Relaxed structures from a DFT study of interstitial H in amorphous InGaZnO4 of low density (5.24 g/cm³)

They can include metastable forms and reference structures, such as a clean host or a free molecule. Learned potentials proposed many of the starting structures, and made any amorphous part.

A periodic cell (Ga24HIn24O96Zn24, charge -1), relaxed in HSE06:
169
Lattice="13.4327 0 0 0 13.4327 0 0 0 13.4327" pbc="T T T"
O 3.083 0.333 0.04
O 1.71 2.819 0.359
Zn 7.45 3.871 0.516
Zn 7.228 12.451 0.467
Ga 3.438 2.097 0.566
In 5.767 7.016 0.634
In 1.535 9.935 0.875
O 13.162 5.127 0.963
In 9.678 6.382 1.027
O 9.935 8.405 0.975
O 12.833 9.638 1.015
Ga 8.47 9.423 1.308
In 4.219 12.681 1.41
O 3.305 10.755 1.518
Ga 0.994 3.959 1.63
In 13.05 7.25 1.623
O 7.213 8.145 1.699
O 8.353 5.132 1.765
Zn 2.973 6.595 1.758
O 4.308 1.413 2.016
O 7.083 2.794 2.133
O 1.537 7.932 2.058
O 6.485 13.127 2.149
O 4.705 7.356 2.441
O 2.285 4.88 2.498
Zn 11.701 4.221 2.573
O 11.223 6.118 2.553
Ga 6.014 1.49 2.673
O 13.219 3.052 2.694
O 8.536 10.633 2.657
Ga 12.596 10.109 2.791
O 5.651 10.307 2.892
Ga 6.006 8.514 3.06
O 0.926 10.613 3.063
O 10.21 3.266 3.227
Ga 3.866 10.619 3.283
O 12.408 8.318 3.388
In 8.199 3.975 3.462
O 3.522 12.465 3.485
O 11.345 11.097 3.623
In 7.008 11.716 3.613
Zn 1.567 8.743 3.847
O 0.119 0.192 4.03
Ga 10.987 7.283 4.023
O 9.319 8.021 4.048
Zn 1.511 12.235 4.058
Ga 0.126 2.028 4.2
H 2.585 6.967 4.195
Zn 2.237 4.578 4.386
In 9.658 10.107 4.386
O 5.901 1.274 4.488
O 3.398 9.431 4.535
Zn 11.958 12.677 4.595
Ga 10.351 2.217 4.703
O 7.114 5.186 4.675
O 1.72 2.702 4.766
O 6.131 8.002 4.794
O 10.365 0.377 4.958
Zn 7.808 6.978 5.01
In 4.152 7.332 5.017
Zn 4.43 13.349 4.977
O 8.553 2.618 5.13
O 8.398 11.582 5.216
O 12.092 2.558 5.33
O 5.724 11.933 5.287
O 4.044 5.205 5.494
O 0.956 8.819 5.649
O 11.461 6.824 5.728
Ga 7.057 1.83 5.799
O 1.11 5.43 5.858
O 2.08 11.735 5.868
Zn 5.917 4.844 6.107
In 0.014 7.138 6.147
O 10.332 9.607 6.288
Zn 2.036 1.849 6.445
O 12.324 11.903 6.414
Ga 7.083 11.997 6.467
Ga 9.579 0.198 6.593
O 3.713 0.689 6.562
In 2.636 9.813 6.576
O 7.724 0.362 6.735
O 8.492 6.838 6.764
O 6.012 2.892 6.917
Zn 10.127 7.769 6.967
O 3.571 7.927 7.005
In 2.744 5.108 7.097
O 0.503 0.976 7.195
Ga 11.057 10.931 7.258
In 0.699 12.287 7.259
O 10.164 1.799 7.43
In 12.355 2.274 7.393
Ga 4.483 2.084 7.568
O 3.017 3.156 7.573
O 5.891 5.657 7.93
O 10.011 12.36 7.867
O 7.073 11.326 8.098
O 13.014 7.561 8.209
O 1.13 10.181 8.178
O 3.922 10.958 8.197
Zn 3.59 12.911 8.191
O 12.863 3.948 8.541
In 7.498 7.025 8.517
O 2.161 5.987 8.801
O 11.537 10.028 8.806
Zn 6.403 4.103 8.924
Ga 9.221 2.155 8.968
In 4.181 7.448 8.952
O 9.504 7.98 8.958
O 6.037 8.376 9.007
Ga 13.207 9.233 8.951
Zn 5.682 10.278 8.984
O 1.753 12.67 9.028
O 4.417 1.052 9.077
In 0.033 5.835 9.224
Zn 8.367 12.132 9.175
O 12.174 1.548 9.424
O 7.581 2.7 9.52
Zn 10.951 13.379 9.641
Zn 0.353 0.416 9.786
In 2.498 10.688 9.793
O 9.065 0.458 9.885
Ga 10.121 9.434 9.889
O 10.112 3.257 10.114
Ga 11.922 3.389 10.104
O 8.198 5.769 10.132
O 12.449 12.412 10.193
O 5.135 3.924 10.321
O 11.707 5.488 10.342
O 3.336 8.884 10.292
O 9.21 10.928 10.43
Zn 2.481 5.168 10.571
In 9.991 6.603 10.721
O 0.185 9.517 10.733
O 6.052 11.114 10.736
In 4.291 2.151 10.826
O 3.991 6.429 10.831
O 2.418 3.282 10.942
Zn 8.474 4.086 10.995
O 0.804 6.076 11.2
O 3.275 12.094 11.218
In 7.726 1.193 11.426
O 10.585 8.485 11.359
O 5.72 0.681 11.471
Ga 5.072 12.409 11.545
O 1.049 0.851 11.558
O 12.879 3.405 11.73
Zn 0.681 7.941 11.838
In 12.73 11.18 11.751
Ga 1.086 2.631 12.003
Ga 3.667 7.949 11.991
In 4.859 4.911 12.123
Ga 9.271 11.395 12.213
Ga 2.004 12.912 12.299
O 8.072 2.913 12.416
In 12.446 5.415 12.389
Zn 6.216 10.067 12.353
O 5.324 8.473 12.643
O 8.488 13.029 12.599
O 10.296 5.641 12.653
O 10.96 10.984 12.747
O 4.501 2.953 12.839
O 2.167 8.637 12.802
O 0.941 11.574 12.916
O 12.603 7.431 13.044
O 6.574 5.415 13.096
Zn 11.298 8.998 13.146
O 7.992 10.45 13.255
O 5.457 11.896 13.307
O 3.809 6.306 13.411

A periodic cell (Ga24HIn24O96Zn24, charge +1), relaxed in r2SCAN:
169
Lattice="13.4327 0 0 0 13.4327 0 0 0 13.4327" pbc="T T T"
O 3.047 0.277 0.108
O 3.858 6.246 0.165
O 1.701 2.809 0.393
Zn 7.203 12.485 0.421
Ga 3.413 2.047 0.619
Zn 7.392 3.867 0.579
In 5.758 6.995 0.74
O 13.192 5.156 0.918
O 9.927 8.393 0.92
In 1.505 9.929 0.865
In 9.629 6.366 0.955
O 12.81 9.565 1.025
Ga 8.48 9.44 1.269
In 4.234 12.62 1.452
Ga 0.991 3.988 1.635
In 13.048 7.255 1.599
O 3.256 10.716 1.586
O 7.203 8.167 1.69
O 8.31 5.169 1.804
Zn 2.969 6.601 1.829
O 4.245 1.367 2.1
O 6.449 13.136 2.107
O 7.006 2.85 2.196
O 1.553 7.912 2.169
O 11.22 6.143 2.475
Zn 11.668 4.251 2.596
O 2.253 4.919 2.553
Ga 5.979 1.492 2.674
O 13.19 3.105 2.698
O 4.7 7.392 2.724
O 8.46 10.602 2.665
Ga 12.523 10.11 2.776
O 5.596 10.383 2.887
Ga 6.101 8.636 3.08
O 0.855 10.646 3.077
O 10.173 3.321 3.257
O 12.436 8.32 3.435
Ga 3.816 10.554 3.355
In 8.152 4.026 3.521
O 11.284 11.106 3.609
In 6.983 11.785 3.629
O 3.451 12.409 3.579
Zn 1.477 12.397 3.822
Zn 1.447 8.817 3.86
O 0.049 0.217 3.978
Ga 10.977 7.274 3.974
O 9.313 8.007 3.994
Ga 0.076 2.054 4.186
Zn 2.22 4.495 4.399
In 9.595 10.099 4.386
O 5.95 1.151 4.476
O 3.385 9.272 4.582
Zn 11.915 12.677 4.593
Ga 10.32 2.244 4.716
O 7.007 5.269 4.689
O 1.7 2.659 4.752
O 6.355 8.234 4.838
O 10.356 0.398 4.978
Zn 7.877 6.982 4.982
In 4.464 7.356 5.004
Zn 4.444 13.359 5.002
O 8.526 2.648 5.158
O 8.38 11.616 5.226
O 12.074 2.586 5.329
O 4.059 5.332 5.343
O 5.668 11.878 5.325
H 1.014 10.808 5.491
O 11.414 6.777 5.688
O 0.982 8.823 5.689
O 1.703 11.468 5.726
Ga 7.046 1.806 5.804
O 1.206 5.558 5.768
In 13.38 7.138 6.11
Zn 5.948 4.817 6.207
O 10.293 9.566 6.276
O 12.333 11.809 6.366
Zn 2.01 1.874 6.464
Ga 7.05 11.984 6.489
Ga 9.555 0.207 6.61
O 3.653 0.656 6.576
In 2.727 9.641 6.704
O 7.699 0.351 6.767
O 5.964 2.895 6.819
O 8.512 6.727 6.75
Zn 10.107 7.731 6.929
In 2.838 5.266 7.042
O 3.651 7.741 6.991
O 0.492 0.941 7.169
Ga 11.022 10.902 7.236
In 12.33 2.251 7.385
O 3.037 3.251 7.44
In 0.6 12.274 7.391
O 10.146 1.811 7.459
Ga 4.468 2.126 7.556
O 10.018 12.346 7.853
O 5.842 5.633 8.034
O 3.882 10.918 8.143
O 7.052 11.318 8.128
O 13.023 7.522 8.188
O 1.138 10.152 8.169
Zn 3.613 12.92 8.237
O 12.9 3.919 8.53
In 7.497 7.022 8.484
O 2.251 5.983 8.84
O 11.534 9.992 8.78
O 9.473 7.981 8.915
Ga 13.2 9.193 8.934
Ga 9.191 2.172 9.006
In 4.254 7.307 9.028
O 6.044 8.364 9.028
Zn 5.672 10.253 9.002
O 1.784 12.669 9.043
O 4.387 1.089 9.062
In 0.099 5.796 9.21
Zn 8.342 12.177 9.173
Zn 6.621 4.271 9.284
O 12.194 1.529 9.43
O 7.505 2.568 9.522
Zn 10.963 13.351 9.605
Zn 0.381 0.449 9.81
In 2.471 10.656 9.835
O 9.109 0.441 9.889
Ga 10.097 9.444 9.864
O 12.509 12.361 10.032
Ga 11.943 3.359 10.092
O 8.185 5.619 10.07
O 10.121 3.245 10.172
O 11.73 5.477 10.309
O 3.38 8.866 10.287
O 5.109 3.972 10.395
O 9.198 10.937 10.396
Zn 2.522 5.117 10.607
In 9.997 6.597 10.566
O 0.249 9.501 10.702
O 6.016 11.07 10.745
In 4.309 2.152 10.85
O 2.409 3.238 10.951
O 3.976 6.42 10.971
O 0.828 6.044 11.202
O 3.26 12.076 11.229
O 10.6 8.454 11.299
In 7.703 1.255 11.382
Zn 8.861 4.204 11.403
O 5.699 0.662 11.493
O 1.018 0.822 11.6
Ga 5.064 12.387 11.558
O 12.872 3.382 11.735
In 12.721 11.177 11.667
Zn 0.664 7.903 11.817
Ga 1.08 2.611 12.037
Ga 3.665 7.997 12.004
In 4.851 4.878 12.247
Ga 9.255 11.421 12.179
Ga 1.994 12.887 12.327
In 12.44 5.391 12.357
Zn 6.202 10.046 12.379
O 8.073 2.907 12.511
O 10.152 5.525 12.532
O 8.455 13.045 12.556
O 10.959 10.973 12.693
O 5.276 8.485 12.759
O 2.132 8.561 12.845
O 4.507 2.899 12.91
O 0.916 11.527 12.893
O 12.546 7.409 13.001
O 6.612 5.442 13.128
Zn 11.282 8.995 13.085
O 7.994 10.454 13.224
O 5.438 11.845 13.316

A periodic cell (Ga24HIn24O96Zn24, charge +1), relaxed in HSE06:
169
Lattice="13.4327 0 0 0 13.4327 0 0 0 13.4327" pbc="T T T"
O 3.04 0.264 0.127
O 3.837 6.261 0.147
O 1.708 2.804 0.397
Zn 7.201 12.481 0.428
Ga 3.415 2.034 0.618
Zn 7.397 3.853 0.58
In 5.727 7.01 0.731
O 13.207 5.155 0.898
O 9.894 8.363 0.909
In 1.51 9.924 0.863
In 9.653 6.341 0.952
O 12.82 9.575 0.999
Ga 8.459 9.417 1.265
In 4.229 12.615 1.458
Ga 0.982 3.979 1.628
In 13.057 7.24 1.591
O 3.247 10.721 1.599
O 7.175 8.157 1.688
O 8.364 5.126 1.793
Zn 2.964 6.59 1.834
O 4.263 1.35 2.085
O 6.455 13.116 2.126
O 7.008 2.833 2.2
O 1.541 7.906 2.164
O 11.234 6.129 2.476
Zn 11.649 4.227 2.595
O 2.236 4.914 2.55
Ga 5.988 1.475 2.678
O 13.183 3.098 2.687
O 4.683 7.381 2.725
Ga 12.518 10.107 2.744
O 8.458 10.573 2.662
O 5.588 10.361 2.903
Ga 6.08 8.611 3.081
O 0.845 10.641 3.064
O 10.165 3.284 3.246
O 12.432 8.319 3.395
Ga 3.814 10.554 3.362
In 8.156 4.003 3.51
O 11.284 11.091 3.593
In 6.986 11.749 3.622
O 3.449 12.404 3.58
Zn 1.467 12.388 3.801
Zn 1.434 8.827 3.854
O 0.04 0.213 3.955
Ga 10.995 7.271 3.967
O 9.335 8.002 4.008
Ga 0.064 2.045 4.176
Zn 2.19 4.502 4.396
In 9.604 10.089 4.376
O 5.943 1.171 4.479
O 3.375 9.274 4.589
Zn 11.906 12.667 4.58
Ga 10.318 2.229 4.711
O 1.681 2.664 4.734
O 7.05 5.241 4.696
O 6.342 8.207 4.832
O 10.359 0.392 4.993
Zn 7.88 6.972 4.987
In 4.452 7.38 5.034
Zn 4.458 13.359 4.999
O 8.533 2.637 5.156
O 8.374 11.582 5.204
O 12.066 2.583 5.324
O 5.688 11.887 5.314
O 4.072 5.37 5.376
H 1.003 10.793 5.494
O 11.439 6.796 5.682
O 0.979 8.816 5.69
O 1.688 11.454 5.721
Ga 7.053 1.804 5.8
O 1.216 5.578 5.773
In 13.388 7.143 6.134
Zn 5.969 4.817 6.214
O 10.3 9.583 6.268
Zn 2.021 1.88 6.439
O 12.336 11.813 6.372
Ga 7.072 11.982 6.473
Ga 9.571 0.227 6.63
O 3.659 0.662 6.571
O 7.717 0.345 6.747
In 2.705 9.645 6.712
O 5.971 2.884 6.816
O 8.508 6.755 6.761
Zn 10.106 7.749 6.919
In 2.836 5.262 7.044
O 3.654 7.779 7.014
O 0.48 0.951 7.106
Ga 11.027 10.907 7.237
In 12.34 2.263 7.377
O 3.045 3.257 7.412
In 0.606 12.302 7.356
O 10.158 1.821 7.476
Ga 4.471 2.132 7.543
O 10.029 12.353 7.855
O 5.874 5.638 8.044
O 3.874 10.934 8.133
O 7.061 11.336 8.117
O 13.042 7.534 8.2
O 1.143 10.156 8.189
Zn 3.601 12.946 8.238
O 12.891 3.933 8.52
In 7.506 7.026 8.493
O 2.236 5.978 8.823
O 11.529 9.995 8.779
O 9.477 7.983 8.923
Ga 9.202 2.178 9.02
In 4.258 7.334 9.035
O 6.05 8.365 9.019
Ga 13.198 9.208 8.951
Zn 5.691 10.263 8.987
O 1.76 12.677 9.016
O 4.368 1.121 9.061
In 0.089 5.804 9.211
Zn 8.369 12.168 9.167
Zn 6.645 4.293 9.322
O 12.22 1.532 9.41
O 7.525 2.578 9.538
Zn 10.97 13.374 9.634
Zn 0.373 0.425 9.849
In 2.499 10.674 9.813
O 9.11 0.448 9.896
Ga 10.099 9.442 9.87
Ga 11.964 3.354 10.085
O 8.206 5.63 10.083
O 12.487 12.376 10.119
O 10.149 3.233 10.18
O 11.73 5.484 10.309
O 3.364 8.875 10.285
O 5.129 3.986 10.427
O 9.19 10.924 10.408
Zn 2.513 5.137 10.596
In 10.005 6.598 10.562
O 0.194 9.501 10.726
O 5.98 11.074 10.745
In 4.321 2.174 10.844
O 2.425 3.257 10.963
O 3.975 6.43 10.96
O 0.816 6.058 11.188
O 3.246 12.095 11.217
O 10.582 8.444 11.301
In 7.702 1.256 11.383
Zn 8.917 4.189 11.425
O 5.699 0.669 11.467
O 1.04 0.834 11.613
Ga 5.052 12.401 11.557
O 12.894 3.391 11.721
In 12.714 11.171 11.718
Zn 0.647 7.913 11.826
Ga 1.098 2.621 12.039
Ga 3.653 7.997 12.001
Ga 9.246 11.415 12.187
In 4.833 4.881 12.262
In 12.449 5.392 12.347
Ga 1.991 12.887 12.34
Zn 6.19 10.053 12.373
O 8.084 2.896 12.508
O 10.172 5.52 12.531
O 8.445 13.04 12.552
O 10.942 10.959 12.703
O 5.263 8.489 12.751
O 2.126 8.572 12.839
O 4.489 2.898 12.905
O 0.918 11.533 12.91
O 12.537 7.397 13.014
Zn 11.258 8.975 13.09
O 6.567 5.431 13.178
O 7.981 10.45 13.23
O 5.426 11.869 13.314

A periodic cell (Ga24HIn24O96Zn24, charge +1), relaxed in r2SCAN:
169
Lattice="13.4327 0 0 0 13.4327 0 0 0 13.4327" pbc="T T T"
O 3.037 0.283 0.062
O 3.911 6.089 0.301
O 1.689 2.803 0.357
Zn 7.204 12.507 0.418
Ga 3.403 2.043 0.591
Zn 7.378 3.87 0.582
In 5.763 6.972 0.736
O 13.123 5.107 0.915
O 9.946 8.391 0.926
In 1.487 9.912 0.863
In 9.621 6.369 0.96
O 12.809 9.514 1.083
Ga 8.498 9.441 1.265
In 4.215 12.641 1.419
O 3.258 10.699 1.498
Ga 0.949 3.948 1.591
In 13.058 7.232 1.616
O 7.224 8.15 1.659
O 8.295 5.179 1.808
Zn 2.963 6.57 1.868
O 4.232 1.378 2.073
O 6.463 13.158 2.098
O 6.962 2.877 2.208
O 1.559 7.886 2.183
O 11.223 6.151 2.48
Zn 11.655 4.237 2.575
O 2.121 4.926 2.595
Ga 5.957 1.495 2.68
O 13.195 3.097 2.741
O 4.714 7.424 2.729
O 8.439 10.579 2.68
Ga 12.546 10.066 2.839
O 5.623 10.398 2.811
Ga 6.145 8.665 3.05
O 0.88 10.585 3.123
O 10.156 3.326 3.248
Ga 3.836 10.556 3.249
In 8.129 4.038 3.526
O 12.482 8.277 3.528
O 3.478 12.397 3.492
O 11.268 11.062 3.602
In 6.97 11.805 3.625
Zn 1.484 8.805 3.892
O 0.023 0.142 3.974
Ga 10.967 7.264 3.985
O 9.31 8.003 3.995
Zn 1.47 12.274 4.012
Ga 0.025 1.958 4.192
Zn 1.746 4.448 4.36
In 9.569 10.096 4.4
O 5.925 1.109 4.473
O 3.443 9.331 4.537
Zn 11.868 12.645 4.582
Ga 10.286 2.231 4.699
O 7.008 5.287 4.712
O 1.616 2.597 4.823
O 6.378 8.283 4.819
In 4.48 7.419 4.938
O 10.317 0.386 4.965
Zn 7.874 6.998 4.99
Zn 4.387 13.275 4.997
O 8.496 2.64 5.138
O 8.369 11.629 5.225
O 12.038 2.556 5.322
O 5.654 11.826 5.326
O 4.132 5.499 5.552
O 11.37 6.753 5.708
O 1.29 8.526 5.749
Ga 7.012 1.803 5.785
O 2.036 11.806 5.826
O 1.079 5.444 5.863
In 13.323 7.137 6.099
Zn 5.974 4.887 6.27
O 10.286 9.569 6.286
O 12.313 11.802 6.341
Zn 2.025 1.738 6.484
In 2.758 10.004 6.546
Ga 7.032 11.975 6.492
Ga 9.522 0.209 6.606
O 3.732 0.672 6.577
O 7.664 0.354 6.766
O 5.968 2.93 6.81
O 8.482 6.75 6.771
H 2.739 7.679 6.889
Zn 10.081 7.748 6.946
In 2.764 5.015 7.019
O 3.649 8.004 7.036
O 0.458 0.934 7.234
Ga 11.015 10.916 7.241
In 0.633 12.253 7.281
In 12.303 2.254 7.379
O 10.111 1.819 7.452
O 3.004 3.103 7.549
Ga 4.531 2.093 7.574
O 10.002 12.356 7.851
O 5.842 5.679 8.115
O 1.138 10.162 8.092
O 7.069 11.295 8.127
O 13.025 7.528 8.181
O 3.925 10.967 8.166
Zn 3.596 12.935 8.225
O 12.912 3.926 8.52
In 7.506 7.055 8.524
O 2.34 6.005 8.758
O 11.544 9.993 8.771
O 9.475 7.996 8.936
Ga 13.222 9.214 8.896
Ga 9.168 2.186 9.006
O 6.016 8.374 9.014
Zn 5.663 10.268 9.017
O 1.768 12.651 9.018
O 4.44 1.059 9.08
In 4.283 7.239 9.066
In 0.106 5.802 9.184
Zn 8.341 12.172 9.178
O 12.164 1.548 9.425
Zn 6.633 4.306 9.353
O 7.486 2.587 9.542
Zn 10.942 13.371 9.609
Zn 0.369 0.439 9.732
In 2.458 10.666 9.783
O 9.086 0.453 9.886
Ga 10.124 9.456 9.877
O 12.476 12.378 10.034
Ga 11.932 3.369 10.079
O 8.187 5.64 10.095
O 10.106 3.269 10.16
O 3.383 8.876 10.247
O 11.734 5.486 10.296
O 5.064 4.003 10.386
O 9.221 10.946 10.405
Zn 2.535 5.116 10.58
In 10.007 6.606 10.577
O 0.286 9.521 10.664
In 4.313 2.151 10.838
O 6.032 11.061 10.764
O 2.403 3.239 10.925
O 3.945 6.437 11.04
O 0.843 6.052 11.15
O 3.261 12.049 11.223
O 10.647 8.457 11.3
In 7.703 1.254 11.393
Zn 8.869 4.212 11.428
O 5.703 0.659 11.506
O 1.007 0.805 11.549
Ga 5.062 12.384 11.548
In 12.72 11.186 11.642
O 12.871 3.388 11.716
Zn 0.67 7.911 11.783
Ga 1.071 2.589 11.99
Ga 3.659 8.088 11.952
Ga 9.271 11.42 12.191
In 4.848 4.866 12.269
In 12.444 5.396 12.338
Ga 1.981 12.873 12.293
Zn 6.195 10.054 12.419
O 8.084 2.903 12.525
O 10.161 5.535 12.535
O 8.476 13.047 12.564
O 10.976 10.96 12.702
O 2.13 8.53 12.85
O 5.253 8.483 12.776
O 4.51 2.88 12.887
O 0.904 11.515 12.887
O 12.588 7.402 13.001
O 6.645 5.448 13.082
Zn 11.309 8.99 13.099
O 8.005 10.451 13.225
O 5.444 11.854 13.312

A periodic cell (Ga24HIn24O96Zn24, charge +1), relaxed in HSE06:
169
Lattice="13.4327 0 0 0 13.4327 0 0 0 13.4327" pbc="T T T"
O 3.026 0.269 0.087
O 3.89 6.102 0.292
O 1.695 2.798 0.362
Zn 7.204 12.509 0.428
Ga 3.404 2.029 0.593
Zn 7.391 3.86 0.584
In 5.729 6.989 0.723
O 13.142 5.111 0.892
O 9.914 8.361 0.914
In 1.495 9.908 0.864
In 9.646 6.343 0.957
O 12.82 9.522 1.054
Ga 8.476 9.417 1.258
In 4.209 12.634 1.429
O 3.25 10.702 1.516
Ga 0.938 3.94 1.585
In 13.069 7.222 1.604
O 7.193 8.139 1.653
O 8.352 5.138 1.8
Zn 2.958 6.551 1.883
O 4.255 1.361 2.058
O 6.48 13.143 2.121
O 6.966 2.865 2.212
O 1.549 7.878 2.179
O 11.24 6.134 2.48
Zn 11.633 4.213 2.575
O 2.1 4.916 2.596
Ga 5.969 1.482 2.684
O 13.18 3.088 2.724
O 4.697 7.414 2.743
O 8.436 10.543 2.678
Ga 12.539 10.066 2.802
O 5.614 10.377 2.826
Ga 6.129 8.644 3.05
O 0.868 10.581 3.105
O 10.144 3.287 3.237
Ga 3.834 10.556 3.263
In 8.133 4.018 3.518
O 12.476 8.278 3.48
O 3.481 12.395 3.494
O 11.264 11.045 3.586
In 6.978 11.768 3.616
O 0.004 0.132 3.94
Zn 1.458 8.814 3.886
Ga 10.989 7.258 3.978
O 9.335 7.993 4.012
Zn 1.461 12.271 3.993
Ga 0.006 1.942 4.172
Zn 1.714 4.433 4.357
In 9.579 10.081 4.391
O 5.916 1.144 4.479
O 3.43 9.334 4.547
Zn 11.859 12.629 4.572
Ga 10.284 2.217 4.696
O 7.052 5.262 4.722
O 1.6 2.581 4.778
O 6.371 8.263 4.812
O 10.322 0.381 4.982
Zn 7.877 6.99 4.997
In 4.47 7.447 4.954
Zn 4.41 13.286 4.988
O 8.505 2.633 5.142
O 8.367 11.593 5.203
O 12.032 2.554 5.314
O 5.679 11.845 5.311
O 4.161 5.544 5.588
O 11.403 6.772 5.703
O 1.278 8.523 5.746
Ga 7.021 1.805 5.786
O 2.01 11.787 5.814
O 1.099 5.455 5.862
In 13.341 7.128 6.129
Zn 5.995 4.888 6.279
O 10.288 9.581 6.281
O 12.312 11.803 6.348
Zn 2.029 1.749 6.444
Ga 7.056 11.975 6.475
Ga 9.541 0.228 6.626
O 3.728 0.673 6.568
In 2.724 10.004 6.551
O 7.685 0.349 6.744
O 5.974 2.921 6.814
O 8.476 6.774 6.785
H 2.733 7.69 6.92
Zn 10.08 7.759 6.936
In 2.779 5.035 7.015
O 3.634 8.029 7.053
O 0.445 0.942 7.153
Ga 11.017 10.918 7.241
In 0.631 12.278 7.256
In 12.319 2.264 7.368
O 10.128 1.827 7.471
O 3.008 3.12 7.491
Ga 4.521 2.1 7.553
O 10.013 12.361 7.854
O 5.865 5.687 8.134
O 1.136 10.171 8.114
O 7.071 11.317 8.116
O 13.052 7.534 8.196
O 3.912 10.982 8.155
Zn 3.579 12.957 8.222
O 12.905 3.939 8.511
In 7.513 7.06 8.537
O 2.345 6.007 8.747
O 11.537 9.993 8.771
O 9.478 7.995 8.945
Ga 13.218 9.227 8.914
Ga 9.18 2.192 9.019
O 6.02 8.376 9.007
Zn 5.674 10.279 9.001
O 1.741 12.66 8.996
O 4.409 1.096 9.073
In 4.292 7.256 9.076
In 0.099 5.805 9.19
Zn 8.364 12.163 9.172
O 12.194 1.548 9.404
Zn 6.654 4.327 9.393
O 7.51 2.599 9.56
Zn 10.949 13.393 9.631
Zn 0.361 0.413 9.781
In 2.479 10.683 9.764
O 9.087 0.46 9.891
Ga 10.123 9.453 9.883
Ga 11.956 3.36 10.072
O 8.209 5.65 10.11
O 12.454 12.391 10.116
O 10.138 3.257 10.166
O 3.366 8.884 10.242
O 11.736 5.492 10.298
O 5.084 4.017 10.422
O 9.21 10.933 10.415
Zn 2.534 5.136 10.574
In 10.016 6.606 10.576
O 0.237 9.52 10.687
In 4.324 2.173 10.83
O 5.992 11.065 10.764
O 2.417 3.257 10.933
O 3.949 6.448 11.037
O 0.835 6.063 11.137
O 3.245 12.068 11.212
O 10.627 8.447 11.303
In 7.703 1.255 11.394
Zn 8.925 4.193 11.446
O 5.705 0.666 11.473
Ga 5.048 12.399 11.549
O 1.027 0.818 11.569
O 12.893 3.396 11.703
In 12.713 11.179 11.689
Zn 0.655 7.918 11.794
Ga 3.648 8.096 11.944
Ga 1.09 2.601 11.994
Ga 9.261 11.416 12.197
In 4.831 4.865 12.292
In 12.452 5.394 12.331
Ga 1.976 12.872 12.311
Zn 6.185 10.066 12.414
O 8.096 2.892 12.523
O 10.18 5.527 12.535
O 8.466 13.043 12.561
O 10.959 10.947 12.709
O 2.124 8.544 12.843
O 5.237 8.494 12.769
O 4.489 2.876 12.882
O 0.904 11.519 12.903
O 12.578 7.389 13.009
O 6.605 5.44 13.13
Zn 11.285 8.971 13.104
O 7.994 10.448 13.231
O 5.434 11.883 13.313
